Relaxed surfaces of CrNbSe5 (P21/m)

Miller indices refer to the conventional cell with roughly a = 9.3 Å, b = 3.6 Å, c = 10.5 Å, beta = 116.2°. A slab's termination, or an adsorbate's site, needn't be the most stable one. Unless it was free, the lattice is the bulk crystal's, which may come from another functional.

A (100) slab (2 Cr, 2 Nb and 10 Se atoms, net moment 5.3 μB), relaxed in RPBE:
14
Lattice="3.5386 0 0 0 10.4686 0 0 0 22.5989" pbc="T T F"
Se 2.654 0.84 7.377
Se 2.654 9.153 8.359
Se 0.885 3.23 8.977
Nb 0.885 0.491 9.347
Se 2.654 6.265 10.127
Cr 2.654 3.85 10.695
Se 2.654 1.334 11.151
Se 0.885 9.135 11.447
Cr 0.885 6.619 11.904
Se 0.885 4.204 12.472
Nb 2.654 9.978 13.252
Se 2.654 7.238 13.621
Se 0.885 1.316 14.239
Se 0.885 9.628 15.222

A (100) slab with H added as an adsorbate (4 Cr, 1 H, 4 Nb and 20 Se atoms, net moment 11.2 μB), relaxed in RPBE with the first 16 atoms held:
29
Lattice="7.0771 0 0 0 10.4686 0 0 0 22.5989" pbc="T T F"
Se 2.654 0.84 6.127
Se 6.192 0.84 6.127
Se 2.654 9.153 7.109
Se 6.192 9.153 7.109
Se 0.885 3.23 7.727
Se 4.423 3.23 7.727
Nb 0.885 0.491 8.097
Nb 4.423 0.491 8.097
Se 2.654 6.265 8.877
Se 6.192 6.265 8.877
Cr 2.654 3.85 9.445
Cr 6.192 3.85 9.445
Se 2.654 1.334 9.901
Se 6.192 1.334 9.901
Se 0.885 9.135 10.197
Se 4.423 9.135 10.197
Cr 0.807 6.605 10.617
Cr 4.501 6.605 10.617
Se 0.881 4.203 11.227
Se 4.427 4.203 11.227
Nb 2.654 10.045 12.014
Nb 6.193 10 11.993
Se 2.654 7.304 12.222
Se 6.193 7.25 12.401
Se 0.877 1.371 12.965
Se 4.43 1.371 12.965
H 2.651 6.751 13.607
Se 0.877 9.709 13.997
Se 4.431 9.708 13.997

A (100) slab with OH added as an adsorbate (4 Cr, 1 H, 4 Nb, 1 O and 20 Se atoms, net moment 10.6 μB), relaxed in RPBE with the first 16 atoms held:
30
Lattice="7.0771 0 0 0 10.4686 0 0 0 22.5989" pbc="T T F"
Se 2.654 0.84 6.127
Se 6.192 0.84 6.127
Se 2.654 9.153 7.109
Se 6.192 9.153 7.109
Se 0.885 3.23 7.727
Se 4.423 3.23 7.727
Nb 0.885 0.491 8.097
Nb 4.423 0.491 8.097
Se 2.654 6.265 8.877
Se 6.192 6.265 8.877
Cr 2.654 3.85 9.445
Cr 6.192 3.85 9.445
Se 2.654 1.334 9.901
Se 6.192 1.334 9.901
Se 0.885 9.135 10.197
Se 4.423 9.135 10.197
Cr 0.897 6.596 10.617
Cr 4.41 6.606 10.63
Se 0.886 4.248 11.215
Se 4.421 4.201 11.222
Nb 2.616 9.944 12.055
Nb 6.251 9.936 12.077
Se 2.659 7.211 12.336
Se 6.187 7.203 12.316
Se 0.903 1.289 12.781
Se 4.44 1.247 13.017
Se 4.402 9.559 13.988
Se 0.853 9.453 14.144
H 0.331 7.131 14.426
O 0.831 7.757 14.993

A (100) slab (4 Cr, 4 Nb and 20 Se atoms, net moment 10.8 μB), relaxed in RPBE with the first 16 atoms held:
28
Lattice="7.0771 0 0 0 10.4686 0 0 0 22.5989" pbc="T T F"
Se 2.654 0.84 6.127
Se 6.192 0.84 6.127
Se 2.654 9.153 7.109
Se 6.192 9.153 7.109
Se 0.885 3.23 7.727
Se 4.423 3.23 7.727
Nb 0.885 0.491 8.097
Nb 4.423 0.491 8.097
Se 2.654 6.265 8.877
Se 6.192 6.265 8.877
Cr 2.654 3.85 9.445
Cr 6.192 3.85 9.445
Se 2.654 1.334 9.901
Se 6.192 1.334 9.901
Se 0.885 9.135 10.197
Se 4.423 9.135 10.197
Cr 4.423 6.62 10.65
Cr 0.885 6.615 10.65
Se 0.885 4.204 11.223
Se 4.423 4.21 11.224
Nb 2.652 9.965 12.005
Nb 6.194 9.965 12.006
Se 2.653 7.229 12.374
Se 6.195 7.23 12.374
Se 0.885 1.299 12.996
Se 4.423 1.294 13.001
Se 0.883 9.61 13.976
Se 4.422 9.603 13.973

A (100) slab with H added as an adsorbate (4 Cr, 1 H, 4 Nb and 20 Se atoms, net moment 11.6 μB), relaxed in r2SCAN with the first 14 atoms held:
29
Lattice="7.0771 0 0 0 10.4686 0 0 0 22.5442" pbc="T T F"
Se 2.654 0.857 6.187
Se 6.192 0.857 6.187
Se 2.654 9.187 7.152
Se 6.192 9.187 7.152
Se 0.885 3.224 7.738
Se 4.423 3.224 7.738
Nb 0.885 0.511 8.116
Nb 4.423 0.511 8.116
Se 2.654 6.243 8.851
Se 6.192 6.243 8.851
Cr 2.654 3.838 9.445
Cr 6.192 3.838 9.445
Se 2.654 1.339 9.897
Se 6.192 1.339 9.897
Se 0.885 9.149 10.177
Se 4.423 9.149 10.177
Cr 0.819 6.622 10.568
Cr 4.489 6.622 10.568
Se 0.881 4.228 11.195
Se 4.427 4.228 11.195
Nb 6.192 9.995 11.938
Nb 2.654 10.041 11.958
Se 2.654 7.312 12.168
Se 6.193 7.262 12.326
Se 0.878 1.347 12.9
Se 4.429 1.347 12.9
H 2.649 6.769 13.538
Se 0.876 9.701 13.903
Se 4.431 9.7 13.903

A (100) slab with S added as an adsorbate (4 Cr, 4 Nb, 1 S and 20 Se atoms, net moment 11.3 μB), relaxed in r2SCAN with the first 14 atoms held:
29
Lattice="7.0771 0 0 0 10.4686 0 0 0 22.5442" pbc="T T F"
Se 2.654 0.857 6.187
Se 6.192 0.857 6.187
Se 2.654 9.187 7.152
Se 6.192 9.187 7.152
Se 0.885 3.224 7.738
Se 4.423 3.224 7.738
Nb 0.885 0.511 8.116
Nb 4.423 0.511 8.116
Se 2.654 6.243 8.851
Se 6.192 6.243 8.851
Cr 2.654 3.838 9.445
Cr 6.192 3.838 9.445
Se 2.654 1.339 9.897
Se 6.192 1.339 9.897
Se 0.886 9.136 10.167
Se 4.422 9.136 10.167
Cr 0.836 6.61 10.572
Cr 4.472 6.61 10.572
Se 0.886 4.234 11.193
Se 4.422 4.234 11.193
Nb 2.654 10.028 11.946
Nb 6.192 9.95 11.952
Se 2.654 7.327 12.217
Se 6.192 7.225 12.294
Se 0.856 1.282 12.915
Se 4.452 1.282 12.915
Se 0.924 9.607 13.894
Se 4.384 9.607 13.894
S 2.654 6.828 14.289

A (100) slab (4 Cr, 4 Nb and 20 Se atoms, net moment 11.4 μB), relaxed in r2SCAN with the first 14 atoms held:
28
Lattice="7.0771 0 0 0 10.4686 0 0 0 22.5442" pbc="T T F"
Se 2.654 0.857 6.187
Se 6.192 0.857 6.187
Se 2.654 9.187 7.152
Se 6.192 9.187 7.152
Se 0.885 3.224 7.738
Se 4.423 3.224 7.738
Nb 0.885 0.511 8.116
Nb 4.423 0.511 8.116
Se 2.654 6.243 8.851
Se 6.192 6.243 8.851
Cr 2.654 3.838 9.445
Cr 6.192 3.838 9.445
Se 2.654 1.339 9.897
Se 6.192 1.339 9.897
Se 0.884 9.132 10.149
Se 4.424 9.132 10.149
Cr 0.886 6.635 10.599
Cr 4.422 6.635 10.599
Se 0.884 4.232 11.192
Se 4.424 4.232 11.192
Nb 2.654 9.959 11.93
Nb 6.192 9.959 11.93
Se 2.654 7.248 12.308
Se 6.192 7.247 12.307
Se 0.885 1.283 12.898
Se 4.423 1.283 12.898
Se 0.885 9.614 13.862
Se 4.423 9.614 13.862

A (100) slab (4 Cr, 4 Nb and 20 Se atoms, net moment 11.3 μB), relaxed in r2SCAN+rVV10:
28
Lattice="3.5386 0 0 0 10.4686 0 0 0 30.7218" pbc="T T F"
Se 2.654 0.846 7.447
Se 2.654 9.175 8.421
Se 0.885 3.221 8.986
Nb 0.885 0.504 9.372
Se 2.654 6.259 10.115
Cr 2.654 3.841 10.682
Se 2.654 1.344 11.138
Se 0.885 9.142 11.415
Cr 0.885 6.646 11.858
Se 0.885 4.244 12.424
Nb 2.654 9.991 13.194
Se 2.654 7.287 13.549
Se 0.885 1.334 14.018
Se 0.885 9.721 15.157
Se 2.654 4.875 15.565
Se 2.654 2.793 16.704
Se 0.885 7.309 17.172
Nb 0.885 4.604 17.528
Se 2.654 10.351 18.298
Cr 2.654 7.95 18.863
Se 2.654 5.454 19.306
Se 0.885 2.782 19.584
Cr 0.885 0.286 20.04
Se 0.885 8.336 20.606
Nb 2.654 3.622 21.349
Se 2.654 0.905 21.736
Se 0.885 5.421 22.301
Se 0.885 3.281 23.274
